Relaxed structures from a DFT study of interstitial Zn at the Ga core of the 90° Shockley partial in GaAs (F-43m)

They can include metastable forms and reference structures, such as a clean host or a free molecule. Learned potentials proposed many of the starting structures, and made any amorphous part.

The defect in the dipole's cell (As288Ga288Zn), relaxed in r2SCAN:
577
Lattice="19.6274 -19.6999 0.0151 21.968 19.6999 -0.0305 0 0 16.0337" pbc="T T T"
As 15.678 -13.529 0.011
Ga 18 -12.707 0.012
As 10.984 -10.261 0.03
As 17.968 -10.246 0.009
Ga 20.287 -9.43 0.007
As 20.323 -6.972 0.007
As 27.198 -6.994 0
Ga 22.641 -6.152 0.003
Ga 29.501 -6.205 0.02
Ga 8.596 -6.125 0.024
Ga 15.703 -6.135 0.003
As 36.223 -3.794 -0.011
As 8.503 -3.668 0.03
As 22.766 -3.692 0.002
As 29.557 -3.748 0.013
Ga 3.802 -2.866 0.013
Ga 18.194 -2.865 0.002
Ga 25.085 -2.864 -0.005
As 18.557 -0.423 0.012
Ga 1.108 0.416 0.012
Ga 7.91 0.392 0.046
Ga 20.871 0.424 -0.009
As 35.444 2.826 0.006
As 21.15 2.873 0
As 14.368 3.005 -0.005
Ga 23.478 3.71 -0.003
Ga 37.755 3.713 -0.012
Ga 16.65 3.754 0.002
As 30.603 6.105 0.033
As 16.713 6.189 0.008
As 23.585 6.164 0
Ga 19.006 6.993 0
Ga 25.914 6.977 0.004
Ga 32.942 6.954 0.005
As 12.13 9.41 -0.011
As 19.022 9.439 0.005
As 25.946 9.438 0
Ga 14.427 10.204 0.028
Ga 21.318 10.266 -0.004
Ga 28.272 10.261 0.011
As 21.276 12.72 -0.008
As 28.243 12.724 -0.005
Ga 16.683 13.464 -0.007
Ga 23.579 13.544 -0.011
As 23.466 16 -0.021
Ga 18.845 16.799 -0.021
As 3.454 -0.413 0.058
Ga 30.588 3.62 0.087
As 14.4 12.643 0.07
Ga 31.865 -3.018 0.214
Ga 13.902 0.623 0.27
As 32.42 -0.63 0.717
Ga 11.652 0.605 1.294
As 34.713 -0.615 1.748
Ga 12.178 -6.05 1.946
As 12.242 -3.568 1.851
Ga 24.337 0.428 1.936
As 10.973 2.926 1.894
Ga 8.702 7.006 1.944
As 16.981 -16.815 2.01
Ga 19.287 -15.984 2.012
As 19.169 -13.531 2.011
As 26.045 -13.511 1.986
Ga 14.471 -12.741 2.017
Ga 21.476 -12.715 2.007
As 14.466 -10.258 2.011
As 21.438 -10.259 2.006
As 28.304 -10.262 1.989
Ga 30.612 -9.511 2.003
Ga 9.818 -9.39 2.034
Ga 16.801 -9.429 2.015
Ga 23.741 -9.436 2.005
As 30.602 -7.084 2.009
As 16.841 -6.961 2.02
As 23.768 -6.983 2.005
As 9.829 -6.899 2.023
Ga 26.072 -6.177 2.002
Ga 19.177 -6.148 2.013
As 5.02 -3.67 2.026
As 19.309 -3.689 2.018
As 26.166 -3.72 1.999
Ga 35.101 -3.033 2.008
Ga 21.646 -2.857 2.003
Ga 28.468 -2.933 2.014
Ga 14.685 -2.806 1.98
As 28.79 -0.476 1.951
As 21.986 -0.41 1.989
Ga 17.509 0.414 2.034
Ga 39.27 0.432 1.968
As 4.236 2.87 1.994
As 17.722 2.871 2.007
As 24.643 2.874 1.99
Ga 34.157 3.573 2.011
Ga 6.491 3.748 1.956
Ga 20.024 3.701 2.006
Ga 27.013 3.672 2
Ga 13.213 3.821 1.97
As 27.091 6.141 2.002
As 34.103 6.071 1.998
As 13.27 6.238 2.003
As 20.13 6.156 2.005
Ga 29.438 6.946 2.043
Ga 15.574 6.984 2.012
Ga 22.437 6.989 2.004
As 15.579 9.419 2.027
As 22.471 9.446 2.003
As 29.463 9.433 2.016
Ga 17.868 10.241 2.009
Ga 24.786 10.273 2.002
As 17.828 12.688 2.008
As 24.758 12.733 1.996
Ga 20.112 13.524 1.997
Ga 27.077 13.569 2.002
As 19.999 15.977 1.984
Ga 22.278 16.817 1.98
As 21.957 19.275 1.976
Ga 32.886 -6.304 2.116
Ga 7.343 -2.797 2.069
As 15.218 -0.396 2.064
Ga 4.644 0.421 2.053
As 31.71 2.771 2.139
As 32.851 -3.873 2.237
As 7.029 -0.343 2.192
Ga 31.034 0.395 2.451
As 11.759 -0.361 3.626
Ga 11.194 -2.75 3.911
As 38.066 -0.431 3.907
Ga 27.65 0.406 3.906
Ga 35.69 0.415 3.88
Ga 9.858 3.797 3.922
As 9.845 6.229 3.941
As 20.437 -16.823 4.016
Ga 22.73 -15.995 4.017
As 15.675 -13.539 4.014
As 22.616 -13.544 4.012
Ga 17.998 -12.714 4.012
Ga 24.908 -12.724 4.005
As 10.984 -10.264 4.029
As 17.97 -10.255 4.013
As 24.863 -10.278 4.007
Ga 27.159 -9.483 3.998
Ga 13.305 -9.385 4.007
Ga 20.289 -9.436 4.009
As 20.326 -6.98 4.01
As 27.156 -7.048 4.006
As 13.324 -6.896 3.986
Ga 29.464 -6.336 4.013
Ga 22.64 -6.155 4.008
Ga 15.681 -6.106 4.022
Ga 8.673 -6.003 4.033
As 29.459 -3.921 4.002
As 36.23 -3.769 4.031
As 22.762 -3.699 4.004
As 15.782 -3.64 4.029
As 8.699 -3.495 4.034
Ga 3.779 -2.877 4.018
Ga 25.076 -2.876 3.999
Ga 18.165 -2.846 4.018
As 3.438 -0.422 4.006
As 25.354 -0.423 3.976
Ga 1.12 0.421 3.989
Ga 14.056 0.4 4.046
Ga 20.882 0.423 4.023
As 28.152 2.83 4.027
As 14.288 2.872 3.958
As 21.161 2.874 4.005
As 35.416 2.857 3.998
As 7.572 2.995 3.989
Ga 16.583 3.685 4.003
Ga 23.491 3.705 3.997
Ga 37.753 3.703 3.976
As 16.681 6.139 4.013
As 23.598 6.166 4.002
Ga 32.943 6.944 4.01
Ga 12.134 7.015 4.004
Ga 18.981 6.962 4.007
Ga 25.928 6.99 4.003
As 12.126 9.441 4.011
As 19.009 9.414 4.008
As 25.97 9.46 4.002
Ga 14.435 10.192 4.039
Ga 21.306 10.251 4.006
Ga 28.301 10.303 4.012
As 21.268 12.706 4.001
As 28.304 12.787 4.001
Ga 16.683 13.481 4.02
Ga 23.569 13.533 3.997
As 23.45 15.987 3.986
Ga 18.844 16.817 3.98
As 18.534 -0.404 4.075
Ga 30.572 3.613 4.133
As 30.598 6.099 4.074
As 14.417 12.621 4.08
Ga 31.668 -3.046 4.242
Ga 8.059 0.603 4.283
As 31.156 -0.641 4.768
Ga 10.304 0.601 5.31
As 28.854 -0.624 5.764
As 34.776 -0.48 5.928
Ga 39.234 0.421 5.918
As 10.94 2.92 5.907
As 21.95 19.282 5.948
As 16.954 -16.822 6.014
Ga 19.266 -15.993 6.016
As 19.157 -13.537 6.019
As 26.041 -13.504 6.024
Ga 14.509 -12.699 6.019
Ga 21.464 -12.714 6.013
As 21.427 -10.26 6.015
As 28.306 -10.264 6.003
As 14.484 -10.231 6.008
Ga 30.606 -9.486 6.031
Ga 9.82 -9.397 6.031
Ga 16.816 -9.419 6.016
Ga 23.731 -9.445 6.01
As 30.6 -7.056 6.04
As 16.852 -6.959 6.013
As 23.754 -6.995 6.014
As 9.831 -6.908 6.03
Ga 26.058 -6.206 6.012
Ga 19.187 -6.149 6.014
Ga 12.175 -6.049 6.009
As 26.127 -3.759 6.012
As 4.989 -3.701 6.017
As 19.319 -3.694 6.01
As 12.232 -3.56 6.003
Ga 28.425 -3.028 5.987
Ga 21.655 -2.863 6.01
Ga 35.075 -2.944 6.019
Ga 7.297 -2.824 6.013
As 21.997 -0.416 6.018
Ga 4.452 0.414 6.05
Ga 24.313 0.44 5.998
As 4.227 2.879 6.013
As 17.702 2.868 6.012
As 24.625 2.885 6.01
Ga 13.231 3.713 5.969
Ga 20.019 3.69 6.005
Ga 26.98 3.701 6.003
Ga 34.236 3.691 6.039
Ga 6.492 3.756 6.016
As 20.125 6.149 6.01
As 13.255 6.161 5.992
As 27.079 6.162 6.015
As 34.156 6.153 6.013
Ga 8.707 6.996 5.964
Ga 15.554 6.958 6.018
Ga 22.436 6.978 6.006
As 15.571 9.399 6.039
As 22.468 9.435 6.008
As 29.458 9.451 6.025
Ga 17.865 10.22 6.013
Ga 24.782 10.258 6.006
As 17.834 12.666 6.011
As 24.747 12.716 6.001
Ga 20.111 13.528 6.002
Ga 27.063 13.546 5.999
As 19.998 15.985 5.988
Ga 22.28 16.824 5.989
Ga 32.895 -6.293 6.094
Ga 14.643 -2.784 6.056
As 6.736 -0.41 6.085
Ga 17.34 0.422 6.07
Ga 29.423 6.975 6.05
As 32.864 -3.859 6.173
As 14.948 -0.334 6.189
As 31.909 2.825 6.152
Ga 32.55 0.442 6.458
As 10.196 -0.378 7.665
Ga 10.811 -2.785 7.919
As 25.511 -0.421 7.939
Ga 27.902 0.419 7.899
Ga 35.926 0.39 7.885
Ga 9.871 3.763 7.927
As 20.42 -16.823 8.021
Ga 22.705 -15.975 8.016
As 15.679 -13.529 8.027
As 22.614 -13.524 8.016
Ga 18 -12.706 8.027
Ga 24.902 -12.682 8.017
As 10.981 -10.253 8.041
As 17.968 -10.246 8.025
As 24.876 -10.238 8.017
Ga 13.313 -9.412 8.016
Ga 20.287 -9.43 8.022
Ga 27.18 -9.441 8.006
As 20.323 -6.972 8.024
As 27.199 -6.993 8.017
As 13.351 -6.938 7.995
Ga 22.641 -6.152 8.02
Ga 29.502 -6.204 8.037
Ga 8.594 -6.134 8.035
Ga 15.7 -6.134 8.022
As 36.223 -3.795 8.005
As 8.505 -3.681 8.023
As 15.833 -3.676 8.016
As 22.766 -3.692 8.018
As 29.559 -3.747 8.031
Ga 3.803 -2.868 8.04
Ga 18.195 -2.864 8.018
Ga 25.085 -2.863 8.011
As 18.549 -0.421 8.015
As 38.221 -0.436 7.963
Ga 1.069 0.415 8.016
Ga 20.867 0.425 8
As 35.444 2.827 8.021
As 7.62 2.885 8.002
As 21.149 2.874 8.013
As 28.188 2.858 7.984
As 14.369 3.011 8.007
Ga 23.478 3.71 8.011
Ga 37.754 3.713 8.004
Ga 16.653 3.757 8.018
As 30.603 6.106 8.048
As 9.839 6.198 7.964
As 16.714 6.19 8.023
As 23.585 6.165 8.016
Ga 12.136 6.978 7.993
Ga 19.007 6.994 8.016
Ga 25.913 6.978 8.02
Ga 32.94 6.959 8.018
As 12.13 9.409 8.005
As 19.022 9.44 8.02
As 25.946 9.438 8.017
Ga 14.426 10.203 8.043
Ga 21.318 10.266 8.012
Ga 28.271 10.261 8.03
As 21.275 12.72 8.007
As 28.242 12.724 8.014
Ga 16.683 13.464 8.009
Ga 23.577 13.544 8.006
As 23.465 15.998 7.995
Ga 18.844 16.8 7.996
As 3.392 -0.421 8.063
Ga 7.862 0.408 8.07
Ga 30.589 3.621 8.102
As 14.4 12.642 8.086
Ga 31.868 -3.019 8.232
Ga 13.947 0.625 8.277
As 32.424 -0.629 8.737
Ga 11.715 0.638 9.315
As 34.718 -0.615 9.761
As 12.246 -3.569 9.867
As 10.98 2.934 9.915
As 16.977 -16.815 10.028
Ga 19.281 -15.983 10.03
As 19.167 -13.53 10.028
As 26.04 -13.512 10.007
Ga 14.472 -12.741 10.033
Ga 21.471 -12.709 10.025
As 14.465 -10.258 10.028
As 21.436 -10.255 10.024
As 28.303 -10.263 10.006
Ga 30.611 -9.512 10.019
Ga 9.817 -9.391 10.049
Ga 16.8 -9.429 10.032
Ga 23.739 -9.434 10.024
As 30.602 -7.084 10.026
As 16.84 -6.961 10.038
As 23.768 -6.981 10.023
As 9.818 -6.905 10.046
Ga 26.072 -6.176 10.019
Ga 12.168 -6.054 9.967
Ga 19.177 -6.149 10.03
As 5.05 -3.653 10.042
As 19.308 -3.688 10.034
As 26.166 -3.718 10.016
Ga 35.102 -3.034 10.025
Ga 21.646 -2.856 10.019
Ga 28.469 -2.933 10.031
Ga 14.689 -2.802 10.003
As 28.79 -0.475 9.967
As 21.98 -0.408 10.002
Ga 17.527 0.417 10.047
Ga 24.333 0.427 9.95
Ga 39.265 0.432 9.987
Ga 4.546 0.467 10.04
As 4.201 2.91 10.009
As 17.729 2.876 10.023
As 24.641 2.874 10.005
Ga 34.156 3.575 10.026
Ga 6.476 3.744 9.983
Ga 20.03 3.703 10.021
Ga 27.012 3.671 10.016
Ga 13.222 3.829 9.985
As 27.089 6.139 10.019
As 34.102 6.075 10.013
As 13.274 6.245 10.018
As 20.132 6.158 10.021
Ga 8.697 7.005 9.962
Ga 15.579 6.989 10.028
Ga 22.439 6.99 10.02
As 15.58 9.423 10.043
As 22.472 9.448 10.019
As 29.462 9.429 10.033
Ga 17.87 10.243 10.026
Ga 24.786 10.275 10.019
As 17.828 12.689 10.025
As 24.759 12.737 10.012
Ga 20.113 13.525 10.013
Ga 27.074 13.583 10.017
As 19.999 15.978 10
Ga 22.278 16.819 9.996
As 21.949 19.276 9.998
Ga 32.887 -6.305 10.133
Ga 7.419 -2.791 10.091
As 15.24 -0.39 10.085
Ga 29.437 6.944 10.059
As 6.923 -0.337 10.213
As 31.71 2.772 10.155
As 32.852 -3.874 10.255
Zn 9.584 -1.003 10.391
Ga 31.034 0.397 10.468
As 11.89 -0.355 11.701
Ga 11.161 -2.761 11.911
As 38.07 -0.429 11.931
Ga 27.648 0.406 11.922
Ga 35.689 0.415 11.9
Ga 9.856 3.798 11.941
As 20.429 -16.823 12.035
Ga 22.714 -15.978 12.041
As 15.675 -13.54 12.032
As 22.611 -13.532 12.034
Ga 17.998 -12.715 12.031
Ga 24.906 -12.722 12.025
As 10.982 -10.264 12.047
As 17.97 -10.256 12.031
As 24.863 -10.276 12.025
Ga 27.158 -9.481 12.015
Ga 13.303 -9.386 12.025
Ga 20.288 -9.437 12.029
As 20.326 -6.98 12.028
As 27.156 -7.047 12.023
As 13.322 -6.897 12.003
Ga 29.465 -6.336 12.029
Ga 22.64 -6.153 12.025
Ga 15.679 -6.106 12.039
As 29.459 -3.921 12.019
As 36.231 -3.768 12.049
As 22.761 -3.697 12.021
As 15.783 -3.639 12.05
Ga 3.783 -2.871 12.021
Ga 25.075 -2.875 12.016
Ga 18.166 -2.845 12.036
As 3.42 -0.418 12.026
As 25.351 -0.422 11.992
Ga 1.111 0.421 12.016
Ga 20.885 0.423 12.041
As 28.151 2.829 12.043
As 14.318 2.918 11.979
As 21.16 2.873 12.022
As 35.414 2.857 12.015
As 7.582 2.968 11.997
Ga 16.611 3.71 12.023
Ga 23.49 3.702 12.014
Ga 37.752 3.702 11.995
As 9.845 6.229 11.957
As 16.694 6.158 12.031
As 23.594 6.162 12.019
Ga 32.942 6.944 12.027
Ga 12.135 7.016 12.02
Ga 18.991 6.973 12.025
Ga 25.922 6.981 12.02
As 12.126 9.442 12.027
As 19.014 9.422 12.025
As 25.959 9.447 12.019
Ga 21.31 10.256 12.023
Ga 28.286 10.283 12.027
As 21.27 12.71 12.017
As 28.279 12.758 12.015
Ga 16.684 13.482 12.037
Ga 23.57 13.537 12.012
As 23.453 15.99 12.001
Ga 18.846 16.818 11.997
Ga 8.643 -6.063 12.078
As 8.678 -3.574 12.096
As 18.539 -0.403 12.094
Ga 14.166 0.465 12.095
As 30.597 6.098 12.091
Ga 14.436 10.193 12.056
As 14.418 12.622 12.097
Ga 30.571 3.613 12.15
Ga 31.668 -3.046 12.259
Ga 8.105 0.572 12.282
As 31.154 -0.641 12.783
Ga 10.368 0.597 13.352
As 28.853 -0.624 13.78
As 34.774 -0.48 13.948
Ga 39.24 0.42 13.948
As 10.952 2.93 13.92
As 16.955 -16.823 14.034
Ga 19.267 -15.994 14.037
As 19.157 -13.538 14.039
As 26.045 -13.514 14.036
Ga 14.508 -12.7 14.037
Ga 21.464 -12.716 14.04
As 21.428 -10.262 14.037
As 28.307 -10.264 14.019
As 14.484 -10.232 14.024
Ga 30.607 -9.486 14.048
Ga 16.815 -9.42 14.033
Ga 23.731 -9.444 14.028
As 16.853 -6.96 14.028
As 23.754 -6.994 14.031
Ga 26.058 -6.205 14.029
Ga 19.187 -6.149 14.031
Ga 12.172 -6.05 14.027
As 26.126 -3.758 14.028
As 4.98 -3.705 14.03
As 19.319 -3.694 14.027
As 12.225 -3.559 14.015
Ga 28.425 -3.028 14.004
Ga 21.655 -2.862 14.028
Ga 35.075 -2.943 14.036
As 21.996 -0.416 14.037
Ga 4.482 0.412 14.046
Ga 24.312 0.439 14.017
As 4.234 2.877 14.02
As 17.709 2.87 14.033
As 24.624 2.883 14.027
Ga 6.503 3.742 14.025
Ga 13.243 3.726 13.995
Ga 20.023 3.691 14.025
Ga 26.979 3.699 14.021
As 20.127 6.15 14.028
As 13.259 6.171 14.01
As 27.078 6.159 14.032
As 34.155 6.152 14.03
Ga 8.707 6.997 13.979
Ga 15.558 6.964 14.037
Ga 22.436 6.977 14.024
As 22.467 9.435 14.025
As 29.455 9.446 14.041
Ga 17.868 10.223 14.03
Ga 24.78 10.256 14.023
As 17.836 12.669 14.029
As 24.743 12.714 14.017
Ga 20.113 13.53 14.02
Ga 27.058 13.541 14.014
As 20.001 15.988 14.006
Ga 22.284 16.826 14.004
As 21.961 19.285 13.983
Ga 9.822 -9.409 14.058
As 30.6 -7.056 14.057
As 9.834 -6.927 14.063
Ga 32.895 -6.293 14.111
Ga 7.287 -2.841 14.053
Ga 14.642 -2.776 14.073
As 6.767 -0.419 14.093
Ga 17.361 0.422 14.101
Ga 34.235 3.69 14.057
Ga 29.421 6.971 14.068
As 15.574 9.404 14.057
As 32.864 -3.859 14.19
As 14.977 -0.329 14.236
As 31.908 2.824 14.169
Ga 32.546 0.441 14.474
As 10.203 -0.395 15.652
Ga 10.815 -2.784 15.927
Ga 27.903 0.418 15.916
Ga 35.923 0.389 15.907
Ga 9.873 3.766 15.943
As 20.431 -16.825 16.04
Ga 22.724 -15.998 16.037
As 22.622 -13.54 16.038
Ga 24.906 -12.687 16.029
As 24.877 -10.242 16.032
Ga 13.314 -9.414 16.033
Ga 27.18 -9.442 16.022
As 13.354 -6.94 16.009
As 15.832 -3.679 16.029
As 25.512 -0.422 15.957
As 38.218 -0.437 15.984
As 7.63 2.872 16.011
As 28.188 2.857 16.002
As 9.841 6.2 15.978
Ga 12.136 6.98 16.012
